Relaxed surfaces of SSbSc2 (R-3m)

Miller indices refer to the conventional cell with roughly a = 3.9 Å, c = 19.3 Å. A slab's termination, or an adsorbate's site, needn't be the most stable one. Unless it was free, the lattice is the bulk crystal's, which may come from another functional.

A (10-14) slab (6 S, 6 Sb and 12 Sc atoms), relaxed in r2SCAN+rVV10:
24
Lattice="3.8699 0 0 0 7.8854 0 0 0 28.9257" pbc="T T F"
Sb 1.935 1.997 7.229
S 1.935 5.979 7.574
Sc 0 4.106 7.665
Sc 0 7.826 7.804
Sc 1.935 6.128 10.231
S 0 0.032 10.332
Sc 1.935 1.816 10.293
Sb 0 3.964 10.4
Sc 0 0.112 12.928
S 1.935 1.921 13.038
Sb 1.935 5.861 13.11
Sc 0 3.729 13.23
Sc 1.935 1.969 15.696
Sb 0 7.722 15.816
S 0 3.777 15.888
Sc 1.935 5.586 15.997
Sb 1.935 1.734 18.525
Sc 0 3.882 18.633
S 1.935 5.665 18.594
Sc 0 7.455 18.695
Sc 1.935 5.757 21.122
Sc 1.935 1.592 21.26
S 0 7.605 21.351
Sb 0 3.701 21.697
